Relaxed surfaces of KP4Al2GaSn (P3m1)

Miller indices refer to the conventional cell with roughly a = 3.9 Å, c = 16.0 Å. A slab's termination, or an adsorbate's site, needn't be the most stable one. Unless it was free, the lattice is the bulk crystal's, which may come from another functional.

A (0001) slab (2 Al, 1 Ga, 1 K, 4 P and 1 Sn atoms), relaxed in r2SCAN+rVV10 with the first 3 atoms held:
9
Lattice="3.888 0 0 -1.944 3.3671 0 0 0 28.5041" pbc="T T F"
P 0 2.245 13.222
Al 0 0 13.963
P 0 0 16.356
K 0 0 7.847
P 1.944 1.122 9.997
Al 0 2.245 10.855
Ga 1.944 1.122 17.129
P 1.944 1.122 19.468
Sn 0 2.245 20.767

A (11-20) slab (12 Al, 6 Ga, 6 K, 24 P and 6 Sn atoms), relaxed in r2SCAN+rVV10:
54
Lattice="6.7342 0 0 0 15.9922 0 0 0 25.28" pbc="T T F"
K 3.678 1.015 6.764
P 1.169 11.631 7.516
P 5.643 5.561 7.635
P 3.409 8.608 7.634
P 1.063 2.299 7.687
Sn 5.759 12.865 7.945
Al 3.6 6.378 8.296
Ga 1.38 9.465 8.281
Al 5.92 3.373 8.359
K 0.01 15.99 9.5
Sn 2.139 12.88 9.605
P 4.405 2.184 9.684
Al 2.135 2.968 9.67
Al 6.651 6.172 9.676
Ga 4.396 9.251 9.68
P 4.402 11.613 9.701
P 2.143 5.37 9.782
P 6.652 8.542 9.807
P 5.54 5.369 11.63
P 3.301 8.501 11.644
P 1.072 11.636 11.646
K 3.312 15.905 11.554
P 1.043 2.145 11.662
Al 5.533 2.96 11.69
Al 3.292 6.11 11.721
Ga 1.069 9.271 11.744
Sn 5.563 12.901 11.674
Ga 4.436 9.271 13.536
P 4.41 2.145 13.618
Al 2.166 2.96 13.59
Al 6.659 6.11 13.559
P 6.668 8.501 13.636
P 4.439 11.636 13.634
Sn 2.196 12.901 13.606
P 2.173 5.369 13.65
K 6.679 15.905 13.726
P 5.51 5.37 15.498
P 3.285 8.542 15.473
P 1.038 2.184 15.596
Al 5.502 2.968 15.61
Al 3.283 6.172 15.604
Ga 1.029 9.251 15.6
P 1.035 11.613 15.579
Sn 5.506 12.88 15.675
K 3.377 15.99 15.78
Al 2.553 3.373 16.921
Al 0.232 6.378 16.984
Ga 4.747 9.465 16.999
Sn 2.391 12.865 17.335
P 4.43 2.299 17.593
P 2.276 5.561 17.645
P 0.041 8.608 17.646
P 4.537 11.631 17.764
K 0.311 1.015 18.516

A (0001) slab (4 Al, 2 Ga, 2 K, 8 P and 2 Sn atoms), relaxed in r2SCAN+rVV10 with the first 10 atoms held:
18
Lattice="3.888 0 0 0 6.7342 0 0 0 31.5522" pbc="T T F"
P 0 2.245 13.222
P 1.944 5.612 13.222
Al 0 0 13.963
Al 1.944 3.367 13.963
P 0 0 16.356
P 1.944 3.367 16.356
Ga 1.944 1.122 17.097
Ga 0 4.489 17.097
P 1.944 1.122 19.47
P 0 4.489 19.47
K 0 0.05 7.935
P 1.944 1.133 10.034
P 0 4.485 9.968
Al 0 2.274 10.807
Al 1.944 5.583 10.814
Sn 0 2.242 20.692
Sn 1.944 5.616 20.747
K 1.944 3.307 23.424

A (10-17) slab (12 Al, 6 Ga, 6 K, 24 P and 6 Sn atoms), relaxed in r2SCAN+rVV10 with the first 18 atoms held:
54
Lattice="3.888 0 0 1.944 28.483 0 0 0 25.6884" pbc="T T F"
P 1.944 22.319 11.561
Al 3.888 23.707 11.608
Al 1.944 0.7 11.682
P 1.944 27.838 11.699
P 3.888 4.83 11.772
Ga 1.944 6.175 11.755
P 3.888 10.293 11.828
Sn 1.944 11.926 12.235
K 1.944 17.352 12.237
P 3.888 19.533 13.452
Al 1.944 20.921 13.498
Ga 3.888 3.388 13.645
P 3.888 25.052 13.59
Al 1.944 26.396 13.572
P 1.944 2.043 13.662
P 1.944 7.507 13.718
Sn 3.888 9.14 14.126
K 3.888 14.566 14.127
P 3.888 4.782 7.745
P 3.888 15.732 7.725
P 1.944 27.755 7.681
P 3.888 10.307 7.884
K 1.944 23.345 8.244
Al 1.944 0.359 8.27
Al 1.944 5.867 8.346
Ga 1.944 11.398 8.52
Sn 1.944 17.163 8.569
Al 3.888 3.504 9.749
P 3.888 25.134 9.705
Al 1.944 26.488 9.724
P 1.944 2.148 9.788
Ga 3.888 8.972 9.835
P 1.944 7.627 9.878
P 1.944 13.205 9.951
Sn 3.888 14.922 10.224
K 3.888 20.113 10.356
P 1.944 16.798 15.361
Al 3.888 18.197 15.489
P 1.944 22.322 15.45
P 1.944 27.801 15.498
Ga 1.944 0.664 15.613
Al 3.888 23.678 15.556
P 3.888 4.611 15.668
Sn 1.944 6.255 15.968
K 1.944 11.477 16.507
Al 1.944 15.076 16.934
Al 1.944 20.524 16.932
Ga 1.944 26.023 16.995
P 3.888 13.87 17.297
P 3.888 19.424 17.525
P 3.888 24.907 17.595
P 1.944 1.574 17.761
Sn 3.888 3.173 17.936
K 3.888 6.407 18.863

A (11-21) slab (24 Al, 12 Ga, 12 K, 48 P and 12 Sn atoms), relaxed in r2SCAN+rVV10 with the first 40 atoms held:
108
Lattice="13.4684 0 0 3.3671 16.1099 0 0 0 27.1388" pbc="T T F"
P 4.489 11.161 11.488
P 11.224 11.161 11.488
Sn 8.979 12.406 11.64
Sn 15.713 12.406 11.64
K 6.734 15.432 12.007
K 13.468 15.432 12.007
P 1.122 1.535 12.276
P 7.857 1.535 12.276
Al 5.612 2.347 12.375
Al 12.346 2.347 12.375
P 5.612 4.724 12.664
P 12.346 4.724 12.664
Al 3.367 5.46 12.754
Al 10.101 5.46 12.754
P 3.367 7.835 13.042
P 10.101 7.835 13.042
Ga 7.857 8.571 13.132
Ga 14.591 8.571 13.132
P 7.857 10.927 13.418
P 14.591 10.927 13.418
Sn 5.612 12.171 13.569
Sn 12.346 12.171 13.569
K 3.367 15.197 13.937
K 10.101 15.197 13.937
P 4.489 1.3 14.206
P 11.224 1.3 14.206
Al 2.245 2.112 14.305
Al 8.979 2.112 14.305
P 2.245 4.49 14.594
P 8.979 4.49 14.594
Al 6.734 5.225 14.683
Al 13.468 5.225 14.683
P 6.734 7.601 14.972
P 13.468 7.601 14.972
Ga 4.489 8.337 15.062
Ga 11.224 8.337 15.062
P 4.489 10.692 15.348
P 11.224 10.692 15.348
Sn 8.979 11.937 15.499
Sn 15.713 11.937 15.499
K 8.476 4.842 7.163
K 1.67 5.009 7.155
Sn 3.18 12.261 7.699
P 7.892 2.064 8.343
P 1.147 2.205 8.322
P 5.692 5.264 8.723
P 12.367 5.348 8.728
P 3.545 8.366 9.042
Al 5.959 2.945 9.125
Al 12.659 3.02 9.117
P 10.193 8.513 9.062
P 7.935 11.605 9.32
P 14.789 11.359 9.419
Sn 5.425 12.134 9.368
K 9.979 15.539 9.422
K 3.334 15.68 9.477
Al 3.777 6.139 9.61
Al 10.444 6.266 9.59
Ga 14.996 9.082 9.804
Ga 8.148 9.346 9.777
Sn 12.547 12.596 9.793
P 4.467 1.712 10.36
P 11.208 1.738 10.356
Al 2.215 2.51 10.375
Al 8.951 2.495 10.375
P 8.965 4.925 10.736
P 2.219 4.907 10.753
Al 6.742 5.722 10.811
Al 13.457 5.708 10.814
P 6.725 8.092 11.117
P 13.439 8.062 11.143
Ga 4.477 8.833 11.218
Ga 11.188 8.844 11.199
K 13.519 14.894 16.145
P 1.101 1.07 16.18
P 7.811 1.064 16.167
K 6.79 14.94 16.154
Al 12.304 1.84 16.286
Al 5.545 1.881 16.28
P 12.317 4.24 16.496
P 5.541 4.278 16.491
Al 10.079 4.945 16.648
Al 3.301 5.078 16.66
P 10.029 7.272 16.756
P 3.275 7.437 16.871
Ga 7.85 8.079 16.995
Ga 14.484 8.204 17.049
P 14.403 10.532 17.359
P 8.326 10.349 17.456
Sn 12.016 11.748 17.545
Al 9.307 2.06 17.648
Sn 5.83 11.616 17.621
Al 2.525 2.169 17.666
Al 7.017 5.088 18.074
Al 13.643 5.231 18.113
P 11.209 0.941 18.159
P 4.437 1.048 18.182
Ga 11.247 8.304 18.392
Ga 4.8 8.157 18.451
P 9.052 4.153 18.611
P 2.237 4.29 18.611
P 10.106 10.336 18.892
Sn 2.608 11.719 18.899
K 3.661 15.513 18.926
K 10.352 15.532 18.868
P 6.837 7.23 18.958
P 13.339 7.416 18.981
P 4.579 10.236 19.414

A (11-21) slab (24 Al, 12 Ga, 12 K, 48 P and 12 Sn atoms), relaxed in r2SCAN+rVV10 with the first 40 atoms held:
108
Lattice="13.4684 0 0 3.3671 16.1099 0 0 0 27.1388" pbc="T T F"
P 4.489 11.161 11.488
P 11.224 11.161 11.488
Sn 8.979 12.406 11.64
Sn 15.713 12.406 11.64
K 6.734 15.432 12.007
K 13.468 15.432 12.007
P 1.122 1.535 12.276
P 7.857 1.535 12.276
Al 5.612 2.347 12.375
Al 12.346 2.347 12.375
P 5.612 4.724 12.664
P 12.346 4.724 12.664
Al 3.367 5.46 12.754
Al 10.101 5.46 12.754
P 3.367 7.835 13.042
P 10.101 7.835 13.042
Ga 7.857 8.571 13.132
Ga 14.591 8.571 13.132
P 7.857 10.927 13.418
P 14.591 10.927 13.418
Sn 5.612 12.171 13.569
Sn 12.346 12.171 13.569
K 3.367 15.197 13.937
K 10.101 15.197 13.937
P 4.489 1.3 14.206
P 11.224 1.3 14.206
Al 2.245 2.112 14.305
Al 8.979 2.112 14.305
P 2.245 4.49 14.594
P 8.979 4.49 14.594
Al 6.734 5.225 14.683
Al 13.468 5.225 14.683
P 6.734 7.601 14.972
P 13.468 7.601 14.972
Ga 4.489 8.337 15.062
Ga 11.224 8.337 15.062
P 4.489 10.692 15.348
P 11.224 10.692 15.348
Sn 8.979 11.937 15.499
Sn 15.713 11.937 15.499
K 8.471 4.853 7.164
K 1.67 5.016 7.161
Sn 3.196 12.206 7.697
P 7.888 2.071 8.346
P 1.143 2.207 8.331
P 5.689 5.269 8.724
P 12.364 5.352 8.731
P 3.539 8.375 9.041
Al 5.955 2.952 9.129
Al 12.654 3.028 9.125
P 10.189 8.517 9.062
P 7.934 11.612 9.319
P 14.779 11.374 9.422
Sn 5.429 12.176 9.39
K 9.98 15.533 9.414
K 3.322 15.67 9.457
Al 3.776 6.15 9.612
Al 10.441 6.273 9.595
Sn 12.494 12.576 9.73
Ga 14.991 9.099 9.806
Ga 8.145 9.355 9.777
P 4.467 1.711 10.361
P 11.207 1.737 10.357
Al 2.217 2.511 10.381
Al 8.951 2.499 10.378
P 8.964 4.927 10.736
P 2.22 4.91 10.751
Al 6.741 5.726 10.812
Al 13.458 5.713 10.816
P 6.725 8.095 11.116
P 13.439 8.066 11.143
Ga 4.477 8.836 11.216
Ga 11.186 8.847 11.2
K 6.783 14.931 16.143
K 13.519 14.887 16.142
P 1.101 1.069 16.18
P 7.811 1.061 16.167
Al 12.306 1.846 16.28
Al 5.547 1.884 16.276
P 12.317 4.242 16.499
P 5.541 4.278 16.493
Al 10.078 4.947 16.649
Al 3.301 5.08 16.66
P 10.029 7.273 16.758
P 3.276 7.438 16.872
Ga 7.851 8.083 16.995
Ga 14.484 8.206 17.049
P 14.405 10.534 17.356
P 8.326 10.353 17.46
Sn 12.017 11.744 17.546
Sn 5.821 11.611 17.622
Al 9.298 2.063 17.651
Al 2.519 2.172 17.666
Al 7.017 5.092 18.076
Al 13.645 5.235 18.116
P 11.207 0.944 18.153
P 4.433 1.044 18.174
Ga 11.247 8.305 18.394
Ga 4.798 8.16 18.455
P 9.051 4.154 18.613
P 2.239 4.291 18.612
K 10.332 15.473 18.831
P 10.107 10.336 18.894
Sn 2.606 11.716 18.905
K 3.649 15.476 18.902
P 6.837 7.233 18.958
P 13.339 7.417 18.983
P 4.578 10.236 19.422

A (0001) slab (6 Al, 3 Ga, 3 K, 12 P and 3 Sn atoms), relaxed in r2SCAN+rVV10 with the first 15 atoms held:
27
Lattice="6.7342 0 0 3.3671 5.832 0 0 0 31.5522" pbc="T T F"
P 2.245 0 13.222
P 5.612 1.944 13.222
P 2.245 3.888 13.222
Al 0 0 13.963
Al 3.367 1.944 13.963
Al 6.734 3.888 13.963
P 0 0 16.356
P 3.367 1.944 16.356
P 6.734 3.888 16.356
Ga 4.489 0 17.097
Ga 1.122 1.944 17.097
Ga 4.489 3.888 17.097
P 4.489 0 19.47
P 1.122 1.944 19.47
P 4.489 3.888 19.47
K 0 0 7.97
K 3.367 1.944 7.97
P 7.848 1.958 10.017
P 4.506 3.888 10.017
P 7.848 5.818 10.017
Al 2.243 0.003 10.828
Al 5.61 1.941 10.828
Al 2.248 3.888 10.828
Sn 2.232 0.022 20.726
Sn 5.599 1.922 20.726
Sn 2.27 3.888 20.726
K 6.734 3.888 23.316
